Relaxed structures from a DFT study of the reaction Ir(EtCp)(cod)* → Ir(cyclo[CCH2CH2CHCHCH2CH2CH])(EtCp)* + H* on Ir(111) precovered with 5.6 NH per nm²

They can include metastable forms and reference structures, such as a clean host or a free molecule. Learned potentials proposed many of the starting structures, and made any amorphous part.

A slab (H9Ir150N9), relaxed in rev-vdW-DF2 with the first 100 atoms held:
168
Lattice="13.643 0 0 -6.8215 11.8152 0 0 0 32.5" pbc="T T F"
Ir 1.364 0.788 6
Ir 4.093 0.788 6
Ir 6.821 0.788 6
Ir 9.55 0.788 6
Ir 12.279 0.788 6
Ir 0 3.151 6
Ir 2.729 3.151 6
Ir 5.457 3.151 6
Ir 8.186 3.151 6
Ir 10.914 3.151 6
Ir -1.364 5.514 6
Ir 1.364 5.514 6
Ir 4.093 5.514 6
Ir 6.822 5.514 6
Ir 9.55 5.514 6
Ir -2.729 7.877 6
Ir 0 7.877 6
Ir 2.729 7.877 6
Ir 5.457 7.877 6
Ir 8.186 7.877 6
Ir -4.093 10.24 6
Ir -1.364 10.24 6
Ir 1.364 10.24 6
Ir 4.093 10.24 6
Ir 6.822 10.24 6
Ir 0 0 8.228
Ir 2.729 0 8.228
Ir 5.457 0 8.228
Ir 8.186 0 8.228
Ir 10.914 0 8.228
Ir -1.364 2.363 8.228
Ir 1.364 2.363 8.228
Ir 4.093 2.363 8.228
Ir 6.822 2.363 8.228
Ir 9.55 2.363 8.228
Ir -2.729 4.726 8.228
Ir 0 4.726 8.228
Ir 2.729 4.726 8.228
Ir 5.457 4.726 8.228
Ir 8.186 4.726 8.228
Ir -4.093 7.089 8.228
Ir -1.364 7.089 8.228
Ir 1.364 7.089 8.228
Ir 4.093 7.089 8.228
Ir 6.821 7.089 8.228
Ir -5.457 9.452 8.228
Ir -2.729 9.452 8.228
Ir 0 9.452 8.228
Ir 2.729 9.452 8.228
Ir 5.457 9.452 8.228
Ir 0 1.575 10.456
Ir 2.729 1.575 10.456
Ir 5.457 1.575 10.456
Ir 8.186 1.575 10.456
Ir 10.914 1.575 10.456
Ir -1.364 3.938 10.456
Ir 1.364 3.938 10.456
Ir 4.093 3.938 10.456
Ir 6.822 3.938 10.456
Ir 9.55 3.938 10.456
Ir -2.729 6.301 10.456
Ir 0 6.301 10.456
Ir 2.729 6.301 10.456
Ir 5.457 6.301 10.456
Ir 8.186 6.301 10.456
Ir -4.093 8.665 10.456
Ir -1.364 8.665 10.456
Ir 1.364 8.665 10.456
Ir 4.093 8.665 10.456
Ir 6.821 8.665 10.456
Ir -5.457 11.027 10.456
Ir -2.729 11.027 10.456
Ir 0 11.027 10.456
Ir 2.729 11.027 10.456
Ir 5.457 11.027 10.456
Ir 1.364 0.788 12.684
Ir 4.093 0.788 12.684
Ir 6.821 0.788 12.684
Ir 9.55 0.788 12.684
Ir 12.279 0.788 12.684
Ir 0 3.151 12.684
Ir 2.729 3.151 12.684
Ir 5.457 3.151 12.684
Ir 8.186 3.151 12.684
Ir 10.914 3.151 12.684
Ir -1.364 5.514 12.684
Ir 1.364 5.514 12.684
Ir 4.093 5.514 12.684
Ir 6.822 5.514 12.684
Ir 9.55 5.514 12.684
Ir -2.729 7.877 12.684
Ir 0 7.877 12.684
Ir 2.729 7.877 12.684
Ir 5.457 7.877 12.684
Ir 8.186 7.877 12.684
Ir -4.093 10.24 12.684
Ir -1.364 10.24 12.684
Ir 1.364 10.24 12.684
Ir 4.093 10.24 12.684
Ir 6.822 10.24 12.684
Ir 2.725 0.011 14.893
Ir 10.909 0.003 14.873
Ir 13.633 0.002 14.941
Ir -1.364 2.361 14.921
Ir 1.358 2.359 14.874
Ir 4.095 2.361 14.904
Ir 6.823 2.356 14.884
Ir 9.55 2.357 14.906
Ir -2.73 4.738 14.902
Ir 0.009 4.722 14.883
Ir 2.724 4.722 14.898
Ir 5.459 4.736 14.886
Ir 8.189 4.725 14.887
Ir -4.084 7.102 14.933
Ir -1.369 7.099 14.901
Ir 1.354 7.094 14.917
Ir 4.088 7.103 14.91
Ir 6.823 7.096 14.889
Ir 2.723 9.439 14.92
Ir 8.183 9.444 14.912
Ir -2.72 9.452 14.909
Ir -0.005 9.459 14.897
Ir 5.46 9.466 14.915
Ir -1.363 11.808 14.925
Ir 1.359 11.809 14.927
Ir 2.771 1.605 17.137
Ir 1.403 3.949 17.148
Ir 9.492 3.902 17.065
Ir -1.38 3.959 17.095
Ir 4.151 3.951 17.053
Ir 6.811 3.989 17.073
Ir 8.192 6.244 17.077
Ir 2.693 6.273 17.079
Ir 1.352 8.623 17.115
Ir 6.822 8.631 17.149
Ir -5.466 10.982 17.099
Ir 2.742 11.032 17.113
Ir -2.773 11.072 17.15
Ir 0.033 1.6 17.196
Ir 5.426 1.598 17.155
Ir 8.233 1.592 17.164
Ir 10.865 1.639 17.154
Ir 5.451 6.236 17.152
Ir 0.062 6.251 17.16
Ir -1.34 8.687 17.226
Ir -0.001 11.026 17.223
Ir -2.773 6.239 17.278
Ir -4.173 8.639 17.274
Ir 4.041 8.597 17.262
Ir 5.498 11.037 17.295
N 6.826 0.871 18.411
N 12.232 0.9 18.432
N 1.453 2.401 18.425
N -1.294 5.45 18.43
N 5.506 7.777 18.419
N -2.741 7.871 18.436
N 4.018 10.241 18.44
N -4.132 10.315 18.445
N 0.091 9.421 18.469
H 6.827 0.89 19.435
H 1.482 2.424 19.449
H 5.511 7.762 19.443
H 12.243 0.923 19.457
H -1.289 5.415 19.454
H -2.749 7.866 19.462
H 0.104 9.411 19.495
H -4.159 10.326 19.469
H 3.995 10.251 19.464
